Relaxed point defects in SnHf2GeO8 (I-42m)

Each is one defect in a periodic cell, named by the atoms that it adds and removes. Nearby atoms may have rearranged, and its site needn't be the most stable one. Unless it was free, the lattice is the bulk crystal's, which may come from another functional.

O in place of one Ge atom (Ge7Hf16O65Sn8, charge -1, atomic moments summing to 0.9 μB), loosely relaxed in r2SCAN:
96
Lattice="-9.9677 0 0 0 -9.9677 0 -4.9838 -4.9838 10.4255" pbc="T T T"
Ge -7.479 -7.463 0.045
Ge -2.487 -7.472 0.036
Sn -5.022 -4.989 0
Sn -0.038 -4.961 0.005
O -1.362 -8.539 0.937
O -6.435 -3.594 0.905
O -1.469 -3.58 0.94
O -8.509 -1.384 0.93
O -6.382 -8.549 0.961
O -8.594 -6.398 0.964
O -3.608 -6.428 0.968
O -3.542 -1.418 0.955
O -1.03 -5.974 1.64
O -5.96 -1.004 1.634
O -0.961 -0.98 1.596
O -4.007 -9.004 1.678
O -6.012 -5.986 1.688
O -9.036 -3.988 1.678
O -4.051 -4.024 1.662
O -8.979 -8.992 1.757
Hf -7.461 -10.045 2.591
Hf -2.469 -10.049 2.632
Hf -10.028 -7.472 2.606
Hf -5.026 -7.521 2.622
Hf -7.538 -4.987 2.614
Hf -2.536 -4.999 2.58
Hf -5.019 -2.522 2.598
Hf -10.037 -2.448 2.666
O -11.595 -8.419 3.477
O -8.481 -6.516 3.545
O -3.536 -6.469 3.539
O -11.479 -3.585 3.536
O -6.529 -3.473 3.536
O -8.495 -11.466 3.552
O -3.648 -11.433 3.557
O -6.617 -8.465 3.558
O -11.243 -11.188 4.078
O -6.131 -11.019 4.267
O -3.984 -8.856 4.261
O -11.046 -6.094 4.253
O -6.082 -6.059 4.281
O -8.887 -3.937 4.274
O -3.921 -3.889 4.262
O -9.123 -8.724 4.419
Sn -12.427 -12.447 5.198
Sn -7.506 -12.447 5.228
Ge -4.983 -10.009 5.216
O -9.966 -9.535 5.21
Sn -2.529 -7.446 5.157
Ge -9.966 -5.017 5.213
Ge -4.984 -4.984 5.214
Sn -7.438 -7.444 5.266
O -10.808 -8.719 5.996
O -3.885 -6.063 6.143
O -11.048 -3.937 6.149
O -3.831 -11.021 6.158
O -5.975 -8.844 6.16
O -8.891 -6.102 6.169
O -6.044 -3.885 6.162
O -8.684 -11.197 6.353
O -11.436 -11.467 6.872
O -6.306 -11.422 6.864
O -3.347 -8.468 6.866
O -8.336 -8.423 6.944
O -11.453 -6.518 6.878
O -6.429 -6.465 6.884
O -8.459 -3.599 6.884
O -3.438 -3.477 6.887
Hf -4.945 -12.49 7.826
Hf -9.891 -12.418 7.754
Hf -7.502 -10.055 7.794
Hf -12.472 -10.048 7.836
Hf -9.904 -7.474 7.814
Hf -4.94 -7.522 7.8
Hf -12.396 -4.989 7.812
Hf -7.43 -5.001 7.848
O -10.897 -13.957 8.744
O -10.954 -8.993 8.664
O -5.96 -9.004 8.742
O -13.925 -5.984 8.736
O -5.915 -13.99 8.761
O -13.976 -10.971 8.79
O -9.009 -10.95 8.83
O -8.94 -5.976 8.783
O -13.499 -13.561 9.518
O -8.497 -13.549 9.483
O -6.431 -11.384 9.467
O -11.431 -11.348 9.496
O -13.553 -8.548 9.462
O -8.605 -8.54 9.486
O -11.345 -6.397 9.46
O -6.362 -6.426 9.457
Sn -9.932 -14.93 10.417
Ge -12.458 -7.463 10.381
Ge -7.482 -7.472 10.388
Sn -14.913 -4.987 10.424

O in place of one Ge atom (Ge7Hf16O65Sn8, charge -3, atomic moments summing to 0.9 μB), loosely relaxed in r2SCAN:
96
Lattice="-9.9677 0 0 0 -9.9677 0 -4.9838 -4.9838 10.4255" pbc="T T T"
Ge -2.482 -7.517 0.015
Sn -4.965 -4.951 0.023
Ge -7.502 -2.494 0.021
Sn -0.035 -0.054 0.012
Ge -2.522 -2.531 0.05
O -1.462 -8.677 0.922
O -6.41 -8.528 0.945
O -1.393 -3.61 0.923
O -8.512 -6.425 0.953
O -3.506 -6.406 0.981
O -6.375 -3.531 0.957
O -8.626 -1.464 0.958
O -3.594 -1.411 0.958
O -9.015 -9.019 1.59
O -4.014 -8.964 1.645
O -0.926 -5.999 1.651
O -5.913 -5.928 1.68
O -8.942 -4.014 1.65
O -3.967 -3.977 1.695
O -5.976 -0.945 1.705
O -1.003 -1.031 1.783
Hf -2.487 -9.879 2.617
Hf -4.945 -7.452 2.605
Hf -2.434 -5.042 2.584
Hf -7.419 -4.939 2.612
Hf -9.9 -2.534 2.636
Hf -4.951 -2.424 2.642
Hf -7.53 -9.872 2.672
Hf -9.857 -7.515 2.667
O -11.577 -8.236 3.407
O -8.381 -11.468 3.524
O -3.364 -11.476 3.544
O -6.354 -8.455 3.534
O -8.498 -6.298 3.546
O -11.456 -3.554 3.48
O -3.535 -6.416 3.598
O -6.466 -3.441 3.553
O -8.728 -8.686 4.055
O -5.967 -11.055 4.292
O -11.026 -10.251 4.348
O -3.863 -8.887 4.265
O -11.069 -6.015 4.29
O -6.106 -6.03 4.279
O -3.937 -3.865 4.306
O -8.898 -3.833 4.281
O -10.79 -11.569 4.552
Sn -7.481 -12.4 5.249
Sn -12.443 -7.464 5.233
Sn -7.522 -7.497 5.185
Ge -9.953 -4.956 5.212
Ge -5.004 -4.982 5.233
Ge -4.942 -9.938 5.259
Sn -2.546 -2.572 5.267
O -3.836 -11.039 6.148
O -6.118 -8.898 6.127
O -8.934 -6.111 6.137
O -3.939 -6.075 6.175
O -11.074 -3.913 6.156
O -6.089 -3.903 6.174
O -11.232 -8.755 6.266
O -8.711 -11.205 6.371
O -6.334 -11.443 6.898
O -8.47 -8.462 6.876
O -3.653 -8.514 6.877
O -6.53 -6.51 6.892
O -11.505 -6.414 6.928
O -8.518 -3.635 6.884
O -3.51 -3.511 6.904
O -11.513 -11.522 6.96
Hf -7.548 -10.024 7.728
Hf -12.409 -9.915 7.741
Hf -10.013 -7.529 7.734
Hf -9.898 -12.387 7.768
Hf -5.046 -7.503 7.844
Hf -7.515 -5.027 7.847
Hf -4.97 -12.475 7.879
Hf -12.462 -4.965 7.881
O -5.986 -9.047 8.74
O -5.967 -14.024 8.757
O -10.945 -13.931 8.764
O -13.924 -10.957 8.764
O -10.948 -8.966 8.793
O -14.007 -5.98 8.772
O -9.042 -5.996 8.753
O -8.957 -10.949 8.856
O -13.529 -13.543 9.473
O -8.55 -13.548 9.476
O -6.342 -11.482 9.498
O -11.343 -11.339 9.505
O -13.535 -8.556 9.477
O -8.573 -8.555 9.492
O -6.43 -6.433 9.528
O -11.458 -6.347 9.518
Ge -12.436 -12.445 10.379
Sn -14.934 -10.006 10.402
Sn -10.009 -4.981 10.421

O in place of one Sn atom (Ge8Hf16O65Sn7, charge -2), loosely relaxed in r2SCAN:
96
Lattice="-9.9677 0 0 0 -9.9677 0 -4.9838 -4.9838 10.4255" pbc="T T T"
Ge -7.486 -2.477 0.027
Ge -2.387 -2.427 0.018
O -10.087 -9.038 0.566
O -6.572 -8.701 0.881
O -8.57 -6.523 0.931
O -3.477 -6.482 0.917
O -1.385 -3.665 0.887
O -6.355 -3.605 0.945
O -3.661 -1.493 0.9
O -1.483 -8.632 1.028
O -8.434 -1.526 1.172
O -5.915 -6.023 1.627
O -3.977 -4.065 1.639
O -4 -9.028 1.673
O -0.963 -5.998 1.694
O -8.977 -4.098 1.698
O -1.25 -1.266 1.667
O -5.925 -0.982 1.729
O -9.345 -9.058 1.826
Hf -4.957 -2.55 2.55
Hf -9.938 -2.487 2.543
Hf -7.477 -10.051 2.581
Hf -2.478 -10.034 2.627
Hf -4.911 -7.49 2.605
Hf -7.372 -4.969 2.572
Hf -2.468 -4.998 2.573
Hf -9.978 -7.323 2.778
O -6.512 -8.436 3.459
O -3.416 -6.51 3.539
O -11.466 -3.498 3.522
O -6.517 -3.416 3.513
O -3.536 -11.49 3.553
O -11.497 -8.452 3.577
O -8.39 -6.431 3.569
O -8.582 -11.385 3.653
O -6.001 -6.026 4.203
O -3.925 -3.927 4.187
O -11.117 -11.005 4.267
O -6.178 -10.979 4.267
O -3.942 -8.885 4.274
O -8.9 -8.826 4.258
O -10.962 -6.072 4.295
O -8.869 -3.866 4.282
Ge -9.957 -9.97 5.171
Ge -5.02 -9.974 5.21
Sn -7.422 -7.457 5.193
Ge -4.965 -4.962 5.227
Sn -2.511 -2.513 5.183
Sn -7.511 -12.429 5.259
Sn -12.456 -7.506 5.255
Ge -9.922 -4.942 5.25
O -3.945 -11.067 6.13
O -6.077 -8.857 6.13
O -3.882 -6.074 6.128
O -11.056 -3.888 6.137
O -6.076 -3.874 6.129
O -8.943 -11.031 6.19
O -11.028 -8.909 6.159
O -8.853 -6.058 6.154
O -3.575 -3.562 6.717
O -6.403 -6.394 6.756
O -11.539 -11.522 6.9
O -6.502 -11.433 6.891
O -3.474 -8.478 6.892
O -8.418 -8.415 6.888
O -11.449 -6.498 6.885
O -8.492 -3.49 6.887
Hf -9.988 -12.48 7.834
Hf -4.958 -12.479 7.816
Hf -12.445 -9.954 7.83
Hf -7.436 -9.907 7.849
Hf -9.947 -7.463 7.831
Hf -4.991 -7.397 7.84
Hf -12.527 -4.97 7.817
Hf -7.443 -5.016 7.85
O -10.954 -14.022 8.721
O -13.95 -10.945 8.736
O -10.88 -9.03 8.733
O -5.866 -8.994 8.712
O -13.77 -6.153 8.746
O -9.011 -5.934 8.724
O -6.264 -13.661 8.767
O -8.916 -10.993 8.757
O -13.454 -13.45 9.167
O -6.483 -6.458 9.251
O -8.692 -13.524 9.511
O -11.328 -11.412 9.477
O -6.365 -11.272 9.517
O -13.436 -8.658 9.539
O -8.476 -8.569 9.492
O -11.29 -6.474 9.537
Ge -7.423 -12.508 10.237
Ge -12.489 -12.512 10.305
Sn -14.9 -9.99 10.417
Sn -9.891 -10 10.39
Sn -9.994 -5.018 10.419

O in place of one Sn atom (Ge8Hf16O65Sn7, charge -4), loosely relaxed in r2SCAN:
96
Lattice="-9.9677 0 0 0 -9.9677 0 -4.9838 -4.9838 10.4255" pbc="T T T"
Ge -2.462 -7.524 0.03
Sn -5.012 -0.004 0.001
Ge -7.515 -2.469 0.063
O -1.153 -0.996 0.506
O -6.374 -8.522 0.896
O -8.528 -6.377 0.896
O -3.559 -6.375 0.938
O -6.352 -3.555 0.95
O -1.396 -3.584 0.9
O -3.702 -1.499 0.878
O -8.474 -1.564 1.228
O -1.568 -8.405 1.267
O -5.956 -5.961 1.585
O -4.069 -9.009 1.706
O -8.862 -8.849 1.726
O -0.924 -5.91 1.705
O -8.97 -4.072 1.707
O -4 -4.022 1.695
O -5.965 -0.935 1.706
O -1.047 -1.024 1.953
Hf -7.543 -9.981 2.586
Hf -9.987 -7.515 2.574
Hf -4.991 -7.432 2.557
Hf -7.411 -4.993 2.573
Hf -2.478 -4.99 2.588
Hf -4.976 -2.475 2.568
Hf -2.536 -9.817 2.689
Hf -9.846 -2.557 2.656
O -3.48 -11.459 3.516
O -6.469 -8.444 3.517
O -3.413 -6.557 3.488
O -8.445 -6.463 3.523
O -11.479 -3.473 3.525
O -6.551 -3.411 3.495
O -8.513 -11.402 3.71
O -11.387 -8.493 3.736
O -5.998 -6 4.092
O -3.93 -3.918 4.24
O -6.051 -11.044 4.299
O -8.865 -8.872 4.317
O -3.86 -8.911 4.286
O -11.057 -6.033 4.299
O -8.926 -3.852 4.283
O -11.069 -11.047 4.354
Sn -7.466 -7.463 5.139
Ge -9.963 -9.958 5.239
Ge -4.963 -9.974 5.229
Ge -9.979 -4.954 5.234
Ge -5.014 -5 5.219
Sn -2.517 -2.504 5.196
Sn -7.462 -12.406 5.268
Sn -12.415 -7.452 5.275
O -3.878 -11.055 6.149
O -6.04 -8.851 6.122
O -3.838 -6.06 6.079
O -8.866 -6.042 6.126
O -6.069 -3.834 6.095
O -8.873 -10.975 6.235
O -10.973 -8.873 6.247
O -11.065 -3.873 6.154
O -6.316 -6.302 6.525
O -3.551 -3.542 6.794
O -11.498 -11.495 6.928
O -6.47 -11.431 6.923
O -3.447 -8.479 6.887
O -8.365 -8.365 6.92
O -11.439 -6.468 6.922
O -8.49 -3.452 6.882
Hf -5.045 -7.432 7.749
Hf -9.94 -7.464 7.85
Hf -7.44 -5.031 7.765
Hf -9.98 -12.464 7.867
Hf -4.981 -12.534 7.882
Hf -12.452 -9.969 7.867
Hf -7.463 -9.938 7.866
Hf -12.548 -4.977 7.88
O -10.966 -13.98 8.742
O -6.19 -13.841 8.711
O -13.975 -10.955 8.736
O -5.858 -9.061 8.708
O -13.894 -6.149 8.679
O -9.07 -5.873 8.711
O -8.975 -10.937 8.767
O -10.916 -8.971 8.778
O -6.698 -6.685 8.835
O -13.48 -13.469 9.285
O -11.372 -11.367 9.471
O -6.398 -11.366 9.547
O -8.501 -8.558 9.505
O -11.402 -6.392 9.544
O -8.653 -13.48 9.555
O -13.458 -8.645 9.555
Ge -12.493 -12.492 10.364
Sn -14.936 -9.972 10.421
Sn -9.912 -9.931 10.413
Ge -7.356 -7.343 10.385

O in place of one Sn atom (Ge8Hf16O65Sn7, charge -1, atomic moments summing to 0.9 μB), loosely relaxed in r2SCAN:
96
Lattice="-9.9677 0 0 0 -9.9677 0 -4.9838 -4.9838 10.4255" pbc="T T T"
Ge -7.473 -2.497 0.053
O -10.039 -9.166 0.557
O -6.547 -8.7 0.907
O -8.554 -6.505 0.947
O -3.441 -6.506 0.899
O -6.331 -3.615 0.946
O -1.368 -3.618 0.886
O -3.643 -1.508 0.899
O -1.317 -8.507 1.003
O -8.414 -1.52 1.179
O -5.908 -6.043 1.614
O -9.278 -9.058 1.742
O -3.972 -9.041 1.657
O -0.934 -5.946 1.701
O -8.955 -4.077 1.683
O -3.967 -4.087 1.657
O -1.201 -1.198 1.689
O -5.899 -1 1.724
Hf -9.946 -2.485 2.545
Hf -7.444 -10.083 2.6
Hf -2.491 -10.059 2.645
Hf -4.903 -7.514 2.595
Hf -7.375 -4.985 2.568
Hf -2.454 -5.002 2.595
Hf -4.946 -2.571 2.566
Hf -9.995 -7.332 2.758
O -11.507 -8.458 3.546
O -6.506 -8.446 3.461
O -3.425 -6.512 3.539
O -11.469 -3.493 3.529
O -6.511 -3.433 3.52
O -3.538 -11.502 3.567
O -8.401 -6.441 3.559
O -8.583 -11.391 3.661
O -8.914 -8.833 4.233
O -6.012 -6.032 4.192
O -11.13 -11.012 4.285
O -6.177 -10.989 4.261
O -3.948 -8.893 4.266
O -10.972 -6.083 4.285
O -8.874 -3.873 4.269
O -3.919 -3.918 4.256
Ge -9.962 -9.974 5.167
Ge -5.028 -9.974 5.207
Sn -7.435 -7.461 5.174
Sn -2.502 -7.513 5.235
Ge -4.999 -4.98 5.234
Ge -9.928 -4.946 5.236
Sn -2.512 -2.516 5.213
Sn -7.526 -12.438 5.253
O -3.967 -11.074 6.137
O -11.033 -8.899 6.147
O -6.089 -8.857 6.125
O -8.863 -6.059 6.15
O -3.871 -6.047 6.135
O -11.06 -3.901 6.142
O -8.947 -11.024 6.196
O -6.053 -3.853 6.156
O -6.405 -6.376 6.729
O -11.537 -11.508 6.899
O -6.52 -11.42 6.871
O -3.486 -8.468 6.88
O -8.422 -8.408 6.874
O -11.461 -6.512 6.871
O -8.505 -3.49 6.881
O -3.529 -3.513 6.868
Hf -10.008 -12.487 7.83
Hf -5.012 -12.429 7.814
Hf -12.448 -9.94 7.824
Hf -7.445 -9.898 7.839
Hf -9.961 -7.485 7.811
Hf -5.005 -7.386 7.821
Hf -12.521 -5.047 7.822
Hf -7.473 -5.026 7.842
O -11.038 -13.983 8.749
O -13.931 -10.948 8.738
O -10.867 -9.047 8.728
O -5.874 -8.976 8.705
O -9.053 -5.939 8.711
O -6.328 -13.621 8.783
O -8.883 -11.036 8.766
O -13.841 -6.114 8.753
O -6.528 -6.446 9.228
O -13.539 -13.435 9.297
O -8.722 -13.556 9.504
O -11.316 -11.412 9.475
O -6.337 -11.247 9.493
O -13.428 -8.643 9.527
O -8.479 -8.591 9.482
O -11.333 -6.464 9.521
Ge -7.424 -12.505 10.146
Ge -12.438 -12.479 10.363
Sn -14.892 -9.959 10.412
Sn -9.873 -10.018 10.395
Ge -7.385 -7.426 10.414
Sn -10 -5.032 10.419

O in place of one Sn atom (Ge8Hf16O65Sn7, charge -3, atomic moments summing to 0.9 μB), loosely relaxed in r2SCAN:
96
Lattice="-9.9677 0 0 0 -9.9677 0 -4.9838 -4.9838 10.4255" pbc="T T T"
Ge -2.475 -7.49 0.005
Ge -7.48 -2.481 0.039
O -9.472 -9.145 0.576
O -6.589 -8.695 0.871
O -8.584 -6.47 0.887
O -3.595 -6.382 0.93
O -6.39 -3.631 0.938
O -1.417 -3.589 0.886
O -3.587 -1.416 0.887
O -1.632 -8.415 1.241
O -8.403 -1.542 1.203
O -5.993 -6.023 1.638
O -3.991 -4.001 1.621
O -4.127 -9.027 1.68
O -0.979 -5.912 1.691
O -9.015 -4.07 1.68
O -1.142 -1.125 1.725
O -5.903 -1.017 1.696
O -9.126 -9.103 1.9
Hf -9.945 -2.445 2.549
Hf -7.415 -10.106 2.63
Hf -2.479 -9.944 2.551
Hf -4.973 -7.468 2.609
Hf -7.471 -4.995 2.576
Hf -2.508 -4.96 2.572
Hf -4.957 -2.535 2.585
Hf -10.1 -7.413 2.67
O -3.498 -11.474 3.53
O -6.514 -8.463 3.489
O -8.464 -6.512 3.497
O -3.426 -6.518 3.505
O -11.467 -3.49 3.52
O -6.519 -3.451 3.504
O -8.516 -11.462 3.683
O -11.462 -8.52 3.696
O -6.044 -6.055 4.201
O -3.936 -3.936 4.154
O -11.056 -11.059 4.305
O -6.103 -11.026 4.258
O -8.892 -8.884 4.319
O -3.954 -8.851 4.273
O -11.012 -6.099 4.263
O -8.852 -3.95 4.274
Ge -9.972 -9.978 5.235
Ge -5.003 -9.964 5.209
Sn -7.481 -7.489 5.18
Ge -9.949 -5 5.219
Ge -4.98 -4.98 5.182
Sn -2.482 -2.485 5.163
Sn -12.473 -7.502 5.26
Sn -7.504 -2.518 5.253
O -3.9 -11.038 6.12
O -6.106 -8.895 6.126
O -8.887 -6.114 6.131
O -3.891 -6.078 6.088
O -11.045 -3.91 6.12
O -6.077 -3.902 6.101
O -8.931 -11.063 6.217
O -11.052 -8.939 6.225
O -3.562 -3.556 6.656
O -6.423 -6.431 6.75
O -11.531 -11.535 6.924
O -6.491 -11.462 6.872
O -3.498 -8.47 6.888
O -8.44 -8.448 6.912
O -11.457 -6.502 6.874
O -8.472 -3.51 6.892
Hf -9.953 -12.468 7.836
Hf -4.943 -12.503 7.801
Hf -12.458 -9.954 7.823
Hf -7.451 -9.959 7.838
Hf -9.958 -7.469 7.844
Hf -12.5 -4.94 7.783
Hf -4.998 -7.393 7.86
Hf -7.394 -5.011 7.86
O -10.905 -14.023 8.71
O -6.107 -13.776 8.709
O -8.967 -10.951 8.749
O -13.998 -10.907 8.715
O -5.919 -8.999 8.718
O -13.791 -6.079 8.679
O -8.994 -5.933 8.718
O -10.94 -9 8.756
O -13.364 -13.371 9.077
O -6.468 -6.47 9.251
O -8.614 -13.499 9.521
O -11.33 -11.392 9.485
O -6.431 -11.305 9.535
O -13.501 -8.584 9.522
O -8.544 -8.549 9.483
O -11.297 -6.469 9.534
Ge -12.483 -12.483 10.319
Sn -9.951 -9.976 10.401
Sn -4.976 -9.965 10.403
Ge -7.423 -7.422 10.378
Sn -9.986 -5 10.401

O in place of one Sn atom (Ge8Hf16O65Sn7, charge +1, atomic moments summing to 0.8 μB), loosely relaxed in r2SCAN:
96
Lattice="-9.9677 0 0 0 -9.9677 0 -4.9838 -4.9838 10.4255" pbc="T T T"
Ge -2.481 -2.495 0
O -9.207 -9.323 0.295
Ge -7.199 -7.209 0.385
O -3.701 -6.427 0.915
O -6.428 -3.68 0.912
O -1.467 -3.638 0.915
O -3.604 -1.464 0.922
O -6.395 -8.674 0.986
O -1.526 -8.43 1.012
O -8.68 -6.426 0.987
O -8.393 -1.516 1.155
O -1.11 -1.137 1.54
O -6.169 -6.167 1.634
O -1.048 -5.954 1.645
O -8.961 -8.984 1.65
O -4.007 -9.041 1.654
O -4.045 -4.055 1.682
O -9.048 -4.037 1.674
O -5.897 -1.031 1.674
Hf -2.467 -10.065 2.517
Hf -9.971 -2.434 2.531
Hf -7.382 -10.104 2.641
Hf -4.922 -7.551 2.636
Hf -9.998 -7.353 2.633
Hf -7.524 -4.907 2.641
Hf -2.49 -4.95 2.611
Hf -4.952 -2.518 2.615
O -11.509 -8.464 3.399
O -6.496 -8.472 3.525
O -8.431 -6.479 3.541
O -3.446 -6.495 3.537
O -11.459 -3.474 3.536
O -8.514 -11.462 3.631
O -3.486 -11.492 3.553
O -6.488 -3.45 3.559
O -8.923 -8.866 4.15
O -11.063 -11.015 4.178
O -6.088 -11.022 4.239
O -10.991 -6.101 4.223
O -3.927 -8.871 4.25
O -6.044 -6.056 4.285
O -8.845 -3.943 4.262
O -3.894 -3.905 4.311
Ge -9.952 -9.972 5.128
Sn -7.531 -12.453 5.229
Ge -4.996 -9.957 5.205
Sn -7.465 -7.474 5.188
Sn -2.497 -7.513 5.183
Ge -9.951 -4.994 5.207
Ge -4.984 -4.984 5.247
Sn -2.493 -2.499 5.216
O -11.049 -8.88 6.037
O -3.935 -11.063 6.144
O -8.92 -11.014 6.15
O -6.076 -8.869 6.133
O -8.865 -6.068 6.142
O -11.06 -3.922 6.132
O -3.901 -6.084 6.158
O -6.075 -3.909 6.189
O -6.528 -11.443 6.819
O -8.457 -8.446 6.826
O -11.442 -6.512 6.802
O -11.505 -11.491 6.857
O -3.468 -8.498 6.858
O -6.466 -6.46 6.941
O -8.5 -3.463 6.868
O -3.508 -3.496 7.014
Hf -10.014 -12.489 7.819
Hf -5.082 -12.439 7.785
Hf -12.504 -10.003 7.814
Hf -7.485 -9.936 7.794
Hf -9.95 -7.466 7.78
Hf -4.903 -7.44 7.842
Hf -12.455 -5.078 7.776
Hf -7.457 -4.915 7.853
O -10.933 -9.021 8.648
O -8.982 -10.975 8.72
O -5.943 -8.972 8.717
O -8.992 -5.941 8.723
O -11.04 -13.978 8.773
O -6.118 -13.766 8.808
O -13.982 -11.029 8.786
O -13.791 -6.091 8.762
O -6.468 -6.459 9.325
O -8.553 -8.547 9.447
O -8.649 -13.528 9.462
O -11.369 -11.357 9.483
O -6.481 -11.275 9.46
O -13.52 -8.62 9.486
O -11.301 -6.488 9.48
O -13.494 -13.529 9.865
Ge -7.556 -12.41 10.335
Sn -9.94 -9.917 10.348
Sn -5.026 -9.961 10.391
Ge -12.481 -7.477 10.42
Sn -9.979 -5.028 10.392

Hf in place of one O atom (Ge8Hf17O63Sn8, charge +2), loosely relaxed in r2SCAN:
96
Lattice="-9.9677 0 0 0 -9.9677 0 -4.9838 -4.9838 10.4255" pbc="T T T"
Sn -5.018 -5.012 0.002
Ge -7.442 -2.546 0.032
Sn -4.888 -0.02 0.012
O -1.405 -8.514 0.85
O -8.535 -6.39 0.837
O -6.332 -8.625 0.923
O -3.643 -6.458 0.926
O -6.437 -3.681 0.987
O -1.383 -3.451 0.972
O -8.472 -1.469 1.014
O -3.495 -1.418 1.024
O -1.091 -5.859 1.522
O -8.863 -9.035 1.623
O -6.046 -6.07 1.627
O -5.865 -1.064 1.635
O -3.896 -8.999 1.672
O -9.019 -4.05 1.677
O -4.01 -4.063 1.695
O -0.895 -0.902 1.683
Hf -9.979 -7.43 2.056
Hf -7.316 -10.054 2.473
Hf -4.89 -7.473 2.529
Hf -7.535 -5.056 2.592
Hf -2.497 -4.956 2.644
Hf -10.025 -2.528 2.558
Hf -4.942 -2.545 2.643
Hf -2.385 -9.931 2.674
O -8.741 -6.59 3.401
O -6.259 -8.64 3.464
O -11.072 -8.398 3.463
O -6.532 -3.518 3.526
O -8.533 -11.358 3.58
O -3.498 -11.409 3.579
O -3.421 -6.5 3.562
O -11.482 -3.498 3.574
O -11.084 -11.107 4.215
O -6.054 -11.125 4.245
O -6.006 -6.067 4.181
O -3.728 -8.883 4.295
O -8.892 -3.914 4.26
O -3.931 -3.858 4.263
O -11.067 -5.993 4.491
Ge -9.571 -10.285 4.813
Hf -9.699 -7.7 5.017
Ge -4.905 -10.018 5.099
Sn -2.516 -12.385 5.241
Sn -7.043 -7.604 5.208
Ge -5.025 -4.927 5.18
Sn -7.441 -2.59 5.242
Sn -2.678 -7.326 5.387
Ge -9.982 -4.785 5.384
O -8.89 -11.302 6.142
O -11.137 -8.583 6.118
O -3.906 -11.033 6.168
O -5.938 -9.023 6.196
O -4.039 -6.004 6.201
O -6.154 -3.969 6.159
O -11.155 -3.769 6.228
O -9.146 -6.123 6.259
O -8.612 -3.69 6.833
O -6.543 -11.525 6.89
O -11.472 -11.38 6.869
O -8.729 -8.57 6.944
O -6.505 -6.526 6.947
O -3.564 -3.434 6.857
O -3.546 -8.418 6.952
O -11.62 -6.388 7.075
Hf -10 -12.436 7.799
Hf -5.012 -12.395 7.847
Hf -7.538 -9.962 7.791
Hf -12.496 -9.939 7.79
Hf -4.989 -7.437 7.931
Hf -7.453 -4.998 7.866
Hf -12.515 -4.833 7.889
Hf -10.095 -7.426 8.001
O -5.932 -13.971 8.743
O -14.002 -10.872 8.745
O -10.922 -13.977 8.785
O -8.973 -10.972 8.763
O -11.05 -8.995 8.821
O -6.083 -8.926 8.785
O -13.934 -5.944 8.838
O -8.912 -6.009 8.854
O -8.526 -13.555 9.426
O -11.34 -11.415 9.438
O -6.4 -11.363 9.438
O -13.517 -13.493 9.481
O -8.622 -8.56 9.537
O -13.616 -8.484 9.51
O -6.373 -6.378 9.506
O -11.299 -6.451 9.587
Ge -7.515 -12.424 10.342
Ge -12.366 -12.482 10.416
Sn -5.026 -9.865 10.36
Ge -7.5 -7.458 10.402
Sn -14.917 -5.021 10.412

Hf in place of one O atom (Ge8Hf17O63Sn8, charge +4), loosely relaxed in r2SCAN:
96
Lattice="-9.9677 0 0 0 -9.9677 0 -4.9838 -4.9838 10.4255" pbc="T T T"
Sn -4.863 -9.903 0.027
Ge -7.397 -7.471 0.024
Ge -2.454 -2.449 0
O -1.323 -8.481 0.883
O -6.307 -8.579 0.954
O -8.479 -6.431 1.03
O -3.578 -6.426 0.959
O -6.439 -3.663 0.952
O -1.354 -3.476 0.954
O -8.455 -1.447 1.006
O -3.461 -1.395 1.026
O -1.024 -5.89 1.552
O -8.987 -4.043 1.638
O -3.968 -4.022 1.648
O -5.839 -1.026 1.605
O -8.89 -9.041 1.659
O -3.882 -8.981 1.677
O -5.95 -6.002 1.675
O -0.897 -0.915 1.668
Hf -9.968 -7.457 2.22
Hf -7.325 -10.051 2.483
Hf -7.396 -4.881 2.509
Hf -10.02 -2.531 2.546
Hf -4.986 -7.544 2.552
Hf -2.506 -5.022 2.638
Hf -4.864 -2.489 2.61
Hf -2.395 -9.995 2.65
O -6.544 -8.487 3.511
O -11.276 -8.395 3.506
O -6.442 -3.442 3.509
O -3.443 -11.449 3.595
O -8.541 -11.333 3.591
O -3.523 -6.53 3.597
O -11.431 -3.566 3.551
O -8.701 -7.124 3.803
O -11.043 -11.199 4.203
O -6.079 -11.089 4.215
O -6.135 -5.986 4.246
O -8.791 -3.924 4.18
O -4.064 -8.919 4.264
O -11.019 -6 4.302
O -3.881 -3.902 4.252
Ge -9.606 -10.269 4.802
Sn -12.445 -12.432 5.246
Hf -10.166 -7.71 5.234
Sn -7.223 -7.406 5.246
Ge -5.004 -4.91 5.189
Ge -9.959 -4.804 5.197
Sn -7.411 -2.543 5.238
Ge -5.07 -10.05 5.265
Sn -3.003 -7.54 5.338
O -11.558 -8.947 5.986
O -6.302 -9.019 6.1
O -8.999 -6.057 6.097
O -8.827 -11.203 6.152
O -3.934 -11.075 6.187
O -4.039 -6.03 6.225
O -11.074 -3.853 6.184
O -6.085 -3.905 6.172
O -8.757 -8.413 6.733
O -8.515 -3.57 6.83
O -11.491 -11.454 6.906
O -6.442 -11.471 6.878
O -3.828 -8.535 6.927
O -11.424 -6.6 6.889
O -3.472 -3.5 6.881
O -6.559 -6.51 6.954
Hf -7.499 -9.969 7.742
Hf -9.962 -12.422 7.806
Hf -12.48 -9.921 7.759
Hf -12.383 -4.945 7.82
Hf -4.915 -12.411 7.852
Hf -7.425 -4.88 7.865
Hf -5.03 -7.364 8.009
Hf -9.952 -7.393 8.165
O -8.977 -10.898 8.73
O -10.87 -14.002 8.755
O -5.883 -13.951 8.754
O -13.933 -10.908 8.819
O -10.989 -8.992 8.78
O -6.066 -8.932 8.752
O -13.853 -5.927 8.826
O -8.857 -5.91 8.885
O -8.483 -13.482 9.441
O -6.401 -11.325 9.415
O -13.459 -13.506 9.488
O -11.305 -11.416 9.489
O -13.589 -8.477 9.47
O -8.579 -8.468 9.481
O -11.302 -6.429 9.523
O -6.313 -6.36 9.519
Sn -14.86 -14.937 10.423
Ge -7.44 -12.395 10.394
Sn -9.948 -10.019 10.423
Sn -5.014 -9.888 10.362
Ge -12.436 -7.5 10.422
